Relaxed structures from a DFT study of an ordered monolayer of the phosphonic acid C8H19O3P (R-PO(OH)2 → RPO3* + H2, R = octyl) on bare Ru(0001)

They can include metastable forms, forms that only their symmetry keeps from distorting, and reference structures, such as a clean host or a free molecule. Many lattices were held, and may come from another functional. Learned potentials proposed many of the starting structures, and made any amorphous part.

A slab (16 C, 34 H, 6 O, 2 P and 28 Ru atoms), relaxed in rev-vdW-DF2 with the first 14 atoms held:
86
Lattice="-9.4395 2.3357 0 0 -4.6713 0 0 0 36" pbc="T T F"
Ru -5.394 -3.114 1
Ru -2.697 -3.114 1
Ru 0 -3.114 1
Ru -6.742 -0.779 1
Ru -4.045 -0.779 1
Ru -1.349 -0.779 1
Ru -8.091 1.557 1
Ru -1.349 -3.893 3.126
Ru -8.091 -1.557 3.126
Ru -5.394 -1.557 3.126
Ru -2.697 -1.557 3.126
Ru 0 -1.557 3.126
Ru -6.742 0.779 3.126
Ru -4.045 0.779 3.126
Ru -5.391 -3.117 5.277
Ru -2.699 -3.115 5.268
Ru 0.001 -3.114 5.265
Ru -6.737 -0.778 5.271
Ru -4.044 -0.78 5.274
Ru -1.349 -0.784 5.27
Ru -8.088 1.551 5.262
Ru -1.342 -3.886 7.311
Ru -8.09 -1.556 7.302
Ru -5.398 -1.552 7.333
Ru -2.69 -1.556 7.344
Ru -9.418 0.769 7.319
Ru -6.757 0.768 7.325
Ru -4.047 0.78 7.349
O -1.239 -3.96 9.325
O -5.504 -1.647 9.37
O -2.566 -1.487 9.382
O -9.43 0.845 9.359
O -6.745 0.819 9.361
O -4.166 0.837 9.388
P -1.277 -0.76 9.841
P -5.463 -3.125 9.863
H -9.356 -1.253 11.487
C -1.248 -0.628 11.629
C -5.516 -3.102 11.664
H -4.195 -1.397 11.796
H -6.468 -2.604 11.919
H -2.196 -0.129 11.897
H -5.593 0.523 12.011
H -8.569 1.924 12.005
C -0.048 -4.482 12.126
H -3.409 -2.933 12.149
H -1.271 -1.639 12.071
C -4.341 -2.362 12.315
H -8.409 0.041 13.451
C -0.224 -4.056 13.582
H -1.183 -3.509 13.681
C -4.568 -2.122 13.811
H -5.517 -1.566 13.94
H -3.294 -0.382 13.934
H -7.579 -1.397 14.056
C -8.534 -0.84 14.111
H -0.327 -0.279 14.227
H -4.711 -3.09 14.331
H -2.492 -1.885 14.398
C -3.447 -1.33 14.485
C -8.776 -0.382 15.548
H -7.54 1.397 15.462
H -0.304 -2.18 15.596
H -2.449 -3.93 16.012
C -3.719 -1.009 15.955
H -4.675 -0.457 16.031
H -6.713 -0.032 16.087
C -7.676 0.512 16.115
H -8.899 -1.269 16.199
H -3.865 -1.948 16.523
H -1.659 -0.735 16.566
C -2.614 -0.178 16.607
H -6.667 -1.941 17.478
C -7.96 0.972 17.545
H -8.921 1.518 17.56
C -6.855 -2.816 18.123
H -1.596 -2.721 18.101
C -2.913 0.21 18.056
H -3.86 0.778 18.085
H -8.106 0.088 18.192
H -5.909 1.297 18.204
C -1.8 -3.628 18.694
H -3.088 -0.704 18.653
H -0.86 -4.2 18.756
H -7.11 -2.445 19.128
H -2.064 -3.31 19.715

A slab (16 C, 34 H, 6 O, 2 P and 28 Ru atoms), relaxed in rev-vdW-DF2 with the first 14 atoms held:
86
Lattice="-9.4395 2.3357 0 0 -4.6713 0 0 0 36" pbc="T T F"
Ru -5.394 -3.114 1
Ru -2.697 -3.114 1
Ru 0 -3.114 1
Ru -6.742 -0.779 1
Ru -4.045 -0.779 1
Ru -1.349 -0.779 1
Ru -8.091 1.557 1
Ru -1.349 -3.893 3.126
Ru -8.091 -1.557 3.126
Ru -5.394 -1.557 3.126
Ru -2.697 -1.557 3.126
Ru 0 -1.557 3.126
Ru -6.742 0.779 3.126
Ru -4.045 0.779 3.126
Ru -5.39 -3.119 5.271
Ru -2.695 -3.115 5.272
Ru -0.002 -3.114 5.271
Ru -6.74 -0.777 5.266
Ru -4.04 -0.78 5.269
Ru -1.349 -0.782 5.276
Ru -8.089 1.552 5.262
Ru -1.341 -3.889 7.332
Ru -8.089 -1.557 7.301
Ru -2.691 -1.556 7.348
Ru -5.397 -1.549 7.314
Ru -9.42 0.766 7.323
Ru -6.759 0.769 7.321
Ru -4.048 0.78 7.345
O -5.501 -1.625 9.332
O -1.235 -3.985 9.368
O -2.573 -1.5 9.388
O -9.434 0.815 9.356
O -6.749 0.843 9.362
O -4.174 0.847 9.38
P -5.462 -3.098 9.844
P -1.276 -0.792 9.86
H -6.831 -1.285 11.532
C -5.475 -2.981 11.635
C -1.214 -0.766 11.66
H -2.537 -3.734 11.792
H -4.526 -2.479 11.894
H -0.259 -0.268 11.906
H -1.137 -1.811 12.01
H -7.585 -2.79 12.071
H -5.437 0.675 12.064
C -6.671 -2.178 12.166
H -3.316 -0.597 12.167
C -2.383 -0.023 12.316
H -7.771 -0.03 13.54
C -6.457 -1.753 13.618
H -5.51 -1.182 13.685
C -2.133 0.228 13.806
H -1.189 -3.875 13.913
H -3.439 -2.727 13.946
H -8.527 -1.493 14.186
C -7.589 -0.906 14.196
H -6.31 -2.647 14.253
H -1.967 -0.736 14.328
H -4.195 0.429 14.449
C -3.251 -3.666 14.501
C -7.294 -0.435 15.62
H -6.347 0.138 15.62
H -8.603 1.294 15.594
C -2.936 -3.326 15.958
H -1.994 -2.746 15.992
H -4.254 -1.612 16.058
C -8.397 0.419 16.243
H -7.108 -1.316 16.263
H -9.337 -0.164 16.273
H -2.741 0.415 16.526
H -4.974 -3.109 16.657
C -4.036 -2.522 16.651
H -7.119 1.49 17.611
H -9.43 -2.075 17.657
C -8.053 0.901 17.653
C -3.679 -2.115 18.081
H -2.75 -1.516 18.059
H -5.042 -0.414 18.192
H -7.829 0.027 18.292
C -9.161 1.736 18.293
H -0.632 -1.203 18.438
H -3.443 -3.019 18.672
C -4.782 -1.314 18.774
H -5.701 -1.913 18.884
H -8.861 2.126 19.278
H -4.476 -0.987 19.78

A slab (16 C, 34 H, 6 O, 2 P and 28 Ru atoms), relaxed in rev-vdW-DF2 with the first 14 atoms held:
86
Lattice="-9.4395 2.3357 0 0 -4.6713 0 0 0 36" pbc="T T F"
Ru -5.394 -3.114 1
Ru -2.697 -3.114 1
Ru 0 -3.114 1
Ru -6.742 -0.779 1
Ru -4.045 -0.779 1
Ru -1.349 -0.779 1
Ru -8.091 1.557 1
Ru -1.349 -3.893 3.126
Ru -8.091 -1.557 3.126
Ru -5.394 -1.557 3.126
Ru -2.697 -1.557 3.126
Ru 0 -1.557 3.126
Ru -6.742 0.779 3.126
Ru -4.045 0.779 3.126
Ru -5.39 -3.121 5.273
Ru -2.697 -3.119 5.277
Ru -9.438 -0.78 5.277
Ru -6.742 -0.779 5.269
Ru -4.046 -0.781 5.267
Ru -1.349 -0.783 5.267
Ru -8.086 1.556 5.262
Ru -1.341 -3.898 7.326
Ru -8.09 -1.561 7.307
Ru -5.4 -1.558 7.323
Ru -2.692 -1.553 7.339
Ru -9.422 0.783 7.317
Ru -6.76 0.764 7.326
Ru -4.051 0.765 7.341
O -5.503 -1.663 9.347
O -1.252 -3.798 9.355
O -2.575 -1.597 9.375
O -9.435 0.73 9.353
O -6.747 0.81 9.376
O -4.175 0.8 9.365
P -1.288 -2.32 9.848
P -5.455 -3.138 9.851
C -5.369 -3.038 11.643
C -1.271 -2.363 11.645
H -9.321 -1.695 11.695
H -4.644 -2.224 11.815
H -4.072 -0.088 11.843
H -2.194 -2.893 11.945
H -6.347 -2.677 12.008
H -1.352 -1.322 12.01
H -8.572 -0.122 11.993
C -0.03 -3.065 12.216
H -5.733 -0.364 12.399
C -4.915 0.376 12.389
C -0.159 -3.304 13.721
H -3.725 -3.14 13.758
H -8.167 -2.588 13.814
C -4.496 0.739 13.814
H -1.052 -3.934 13.91
H -3.117 -0.906 14.143
H -0.354 -2.34 14.235
H -7.484 -0.999 14.199
C -8.377 -1.639 14.348
H -5.355 1.199 14.338
C -3.951 -0.402 14.672
H -4.731 -1.172 14.823
C -8.563 -1.927 15.838
H -2.645 -3.824 15.85
H -7.15 1.107 15.923
H -0.033 -0.209 15.975
C -3.462 0.12 16.024
H -6.47 -2.001 16.398
H -8.76 -0.975 16.372
C -7.375 -2.636 16.487
H -2.163 -1.543 16.543
H -4.278 0.697 16.499
C -2.976 -0.946 17.005
H -3.795 -1.662 17.214
H -8.514 1.051 18.032
C -7.609 1.683 17.956
H -6.191 0.027 18.058
H -1.648 0.359 18.097
C -2.477 -0.339 18.318
H -7.835 -2.065 18.522
H -5.518 -3.078 18.567
C -6.423 0.963 18.595
H -3.283 0.279 18.756
H -1.21 -2.006 18.935
C -2.018 -1.375 19.341
H -2.845 -2.046 19.625
H -6.62 0.708 19.648
H -1.641 -0.899 20.259

A slab (8 C, 17 H, 3 O, 1 P and 16 Ru atoms), relaxed in rev-vdW-DF2 with the first 8 atoms held:
45
Lattice="-5.394 0 0 0 -4.6713 0 0 0 36" pbc="T T F"
Ru -2.697 -3.114 1
Ru 0 -3.114 1
Ru -4.045 -0.779 1
Ru -1.349 -0.779 1
Ru -4.045 -3.893 3.126
Ru -1.349 -3.893 3.126
Ru -2.697 -1.557 3.126
Ru 0 -1.557 3.126
Ru -2.698 -3.124 5.267
Ru 0 -3.12 5.266
Ru -4.044 -0.778 5.267
Ru -1.351 -0.78 5.265
Ru -4.058 -3.901 7.335
Ru -1.339 -3.902 7.327
Ru -2.697 -1.555 7.317
Ru 0 -1.558 7.304
O -3.997 -3.819 9.395
O -1.4 -3.826 9.37
O -2.694 -1.634 9.352
P -2.694 -3.111 9.858
H -1.039 -1.54 11.453
C -2.631 -3.007 11.653
H -3.491 -2.38 11.95
H -0.498 -3.128 12.008
H -2.787 -4.013 12.08
C -1.305 -2.381 12.121
H -5.047 -0.578 13.293
C -1.367 -1.868 13.561
H -2.144 -1.083 13.632
C -0.03 -1.303 14.043
H -4.676 -2.119 14.083
H -1.694 -2.68 14.24
H -3.725 -4.085 15.132
H -0.828 -4.451 15.355
C -0.106 -0.618 15.407
C -4.15 -0.095 15.897
H -3.438 -0.938 15.979
H -0.518 -1.324 16.155
H -2.402 -2.862 16.958
H -4.925 -3.183 17.147
C -4.222 -4.032 17.236
C -2.86 -3.527 17.711
H -2.161 -4.363 17.877
H -4.656 -0.035 17.999
H -2.938 -2.96 18.652

A slab (8 C, 17 H, 3 O, 1 P and 16 Ru atoms), relaxed in rev-vdW-DF2 with the first 8 atoms held:
45
Lattice="2.697 4.6713 0 -2.697 4.6713 0 0 0 36" pbc="T T F"
Ru 0 1.557 1
Ru -1.348 3.893 1
Ru 1.348 3.893 1
Ru 0 6.228 1
Ru 0 3.114 3.126
Ru -1.349 5.45 3.126
Ru 1.348 5.45 3.126
Ru 0 7.786 3.126
Ru -0.004 1.563 5.273
Ru -1.35 3.886 5.275
Ru 1.348 3.892 5.276
Ru 0.006 6.23 5.271
Ru -0.014 3.119 7.336
Ru -1.348 5.451 7.298
Ru 1.36 5.46 7.321
Ru 0.004 7.77 7.329
O 0.028 3.245 9.398
O 1.452 5.374 9.352
O -0.115 7.745 9.377
P 1.357 3.904 9.86
H -2.156 5.176 11.418
C 1.413 4.018 11.654
H 0.642 4.762 11.921
H 1.107 3.055 12.094
C 0.103 9.14 12.147
H -1.914 3.596 12.167
H -0.705 6.063 13.309
H -0.571 1.394 13.429
C 0.042 0.474 13.517
C -1.278 5.505 14.075
H 2.206 4.497 14.24
H -0.702 4.577 14.262
H 0.62 7.234 15.147
H 0.792 2.598 15.153
C -1.34 6.338 15.355
C 0.036 6.693 15.918
H -1.923 5.794 16.122
H 0.601 5.763 16.124
H -0.749 3.779 16.991
H 2.101 3.794 16.983
C -0.026 7.539 17.191
C -1.34 3.223 17.738
H -0.771 2.315 17.996
H -0.603 6.995 17.962
H -1.407 3.846 18.644

A slab (8 C, 17 H, 3 O, 1 P and 16 Ru atoms), relaxed in rev-vdW-DF2 with the first 8 atoms held:
45
Lattice="-5.394 0 0 0 -4.6713 0 0 0 36" pbc="T T F"
Ru -2.697 -3.114 1
Ru 0 -3.114 1
Ru -4.045 -0.779 1
Ru -1.349 -0.779 1
Ru -4.045 -3.893 3.126
Ru -1.349 -3.893 3.126
Ru -2.697 -1.557 3.126
Ru 0 -1.557 3.126
Ru -2.697 -3.114 5.261
Ru -0.001 -3.126 5.262
Ru -4.045 -0.781 5.271
Ru -1.35 -0.781 5.272
Ru -4.037 -3.897 7.322
Ru -1.358 -3.897 7.331
Ru -5.393 -1.572 7.314
Ru -2.697 -1.564 7.309
O -5.388 -1.492 9.345
O -4.094 -3.972 9.365
O -1.296 -3.981 9.39
P -5.386 -0.016 9.854
H -3.812 -1.674 11.463
C -5.321 -0.123 11.65
H -0.807 -0.721 11.949
H -3.177 -0.1 11.955
H -0.047 -3.784 12.079
C -4.018 -0.8 12.11
H -2.553 -2.776 13.312
C -4.075 -1.261 13.567
H -4.926 -1.959 13.693
C -2.789 -1.954 14.019
H -1.945 -1.241 13.951
H -4.287 -0.399 14.231
H -1.337 -4.026 15.179
C -2.863 -2.513 15.441
H -3.706 -3.227 15.509
H -0.733 -2.493 15.82
C -1.576 -3.206 15.887
H -3.101 -1.693 16.146
H -0.095 -0.611 17.032
C -1.646 -3.772 17.307
H -2.493 -4.479 17.375
C -0.354 -4.47 17.733
H -4.903 -3.762 17.746
H -1.876 -2.952 18.013
H -0.439 -0.239 18.738

A slab (8 C, 17 H, 3 O, 1 P and 20 Ru atoms), relaxed in rev-vdW-DF2 with the first 10 atoms held:
49
Lattice="-6.7425 -2.3357 0 0 -4.6713 0 0 0 36" pbc="T T F"
Ru -4.045 -5.45 1
Ru -5.394 -3.114 1
Ru -2.697 -3.114 1
Ru 0 -3.114 1
Ru -1.349 -0.779 1
Ru -5.394 -6.228 3.126
Ru -4.045 -3.893 3.126
Ru -1.349 -3.893 3.126
Ru -2.697 -1.557 3.126
Ru 0 -1.557 3.126
Ru -6.74 -5.459 5.277
Ru -4.043 -5.452 5.275
Ru -5.393 -3.117 5.273
Ru -2.697 -3.117 5.274
Ru -1.345 -0.782 5.271
Ru -4.025 -3.89 7.314
Ru -1.374 -3.907 7.347
Ru -2.715 -1.555 7.313
Ru 0 -1.556 7.332
Ru -5.365 -6.241 7.354
O -5.441 -6.151 9.421
O -1.31 -3.825 9.402
O -0.01 -1.636 9.368
P -0.011 -3.109 9.882
H -5.52 -3.609 11.632
C -0.075 -3.021 11.674
H -3.933 -5.553 11.781
H -1.086 -2.627 11.883
H -0.042 -4.047 12.077
C -5.74 -4.457 12.305
C -4.44 -5.166 12.686
H -3.176 -3.411 12.8
H -6.169 -4.022 13.224
H -4.681 -6.046 13.314
H -1.672 -0.692 13.278
C -3.508 -4.232 13.464
C -2.294 -4.923 14.082
H -4.086 -3.748 14.277
H -1.108 -3.124 14.329
H -2.636 -1.101 14.703
H -6.356 -2.779 14.77
C -1.442 -3.983 14.94
C -0.224 -4.66 15.571
H -2.076 -3.554 15.742
H -5.697 -5.23 15.752
H -0.562 -0.826 16.208
C -6.087 -6.046 16.383
H -5.224 -1.901 16.821
H -6.653 -5.585 17.21

A slab (8 C, 17 H, 3 O, 1 P and 20 Ru atoms), relaxed in rev-vdW-DF2 with the first 10 atoms held:
49
Lattice="-6.7425 -2.3357 0 0 -4.6713 0 0 0 36" pbc="T T F"
Ru -4.045 -5.45 1
Ru -5.394 -3.114 1
Ru -2.697 -3.114 1
Ru 0 -3.114 1
Ru -1.349 -0.779 1
Ru -5.394 -6.228 3.126
Ru -4.045 -3.893 3.126
Ru -1.349 -3.893 3.126
Ru -2.697 -1.557 3.126
Ru 0 -1.557 3.126
Ru -6.74 -5.454 5.277
Ru -4.042 -5.455 5.269
Ru -5.395 -3.117 5.273
Ru -2.692 -3.125 5.277
Ru -1.347 -0.78 5.275
Ru -5.412 -6.228 7.313
Ru -6.721 -3.89 7.315
Ru -4.069 -3.907 7.341
Ru -2.696 -1.557 7.329
Ru -1.318 -3.905 7.365
O -4.009 -3.823 9.386
O -1.404 -3.813 9.449
O -2.706 -1.632 9.359
P -2.716 -3.101 9.885
H -4.283 -6.013 11.378
H -5.045 -2.908 11.642
C -2.88 -2.966 11.675
H -2.017 -2.384 12.046
C -4.216 -2.263 11.986
H -2.826 -3.974 12.124
H -5.781 -4.954 13.028
H -6.575 -6.508 13.293
C -4.421 -1.905 13.456
C -5.757 -5.859 13.666
H -3.592 -1.258 13.806
H -4.382 -2.819 14.082
H -0.669 -1.52 14.635
H -1.455 -3.081 14.902
C -6.045 -5.465 15.114
C -0.648 -2.422 15.279
H -5.235 -4.808 15.488
H -6.024 -6.369 15.754
H -2.366 -5.088 16.251
H -3.134 -1.995 16.539
C -0.959 -2.02 16.721
C -2.316 -1.331 16.867
H -0.159 -1.353 17.094
H -0.929 -2.92 17.362
H -2.517 -1.043 17.911

A slab (8 C, 17 H, 3 O, 1 P and 20 Ru atoms), relaxed in rev-vdW-DF2 with the first 10 atoms held:
49
Lattice="-6.7425 -2.3357 0 0 -4.6713 0 0 0 36" pbc="T T F"
Ru -4.045 -5.45 1
Ru -5.394 -3.114 1
Ru -2.697 -3.114 1
Ru 0 -3.114 1
Ru -1.349 -0.779 1
Ru -5.394 -6.228 3.126
Ru -4.045 -3.893 3.126
Ru -1.349 -3.893 3.126
Ru -2.697 -1.557 3.126
Ru 0 -1.557 3.126
Ru -6.738 -5.455 5.269
Ru -4.044 -5.452 5.277
Ru -5.389 -3.123 5.277
Ru -2.695 -3.117 5.276
Ru -1.35 -0.781 5.271
Ru -5.395 -6.228 7.336
Ru -1.367 -3.892 7.312
Ru -2.676 -1.555 7.315
Ru -0.024 -1.572 7.333
Ru -4.016 -3.903 7.365
O -5.429 -6.308 9.38
O -6.71 -3.837 9.367
O -4.107 -3.809 9.446
P -5.426 -3.111 9.885
H -1.007 -0.68 11.402
C -5.608 -3.073 11.679
H -0.298 -3.777 11.76
H -5.494 -4.111 12.04
C -0.255 -0.176 12.034
H -4.785 -2.476 12.111
H -2.748 -5.127 12.965
H -2.224 -3.534 13.519
C -0.662 -0.368 13.495
C -2.117 -4.619 13.722
H -0.548 -1.436 13.765
H -6.731 -6.812 14.169
H -4.716 -5.14 14.48
C -2.659 -4.939 15.115
H -4.302 -3.526 15.074
C -4.144 -4.606 15.266
H -2.503 -1.344 15.329
H -2.078 -4.391 15.883
H -0.062 -2.786 16.018
C -4.717 -4.965 16.637
H -6.357 -3.523 16.65
H -4.577 -6.049 16.815
C -6.196 -4.606 16.78
H -4.133 -4.45 17.421
H -6.591 -4.888 17.769
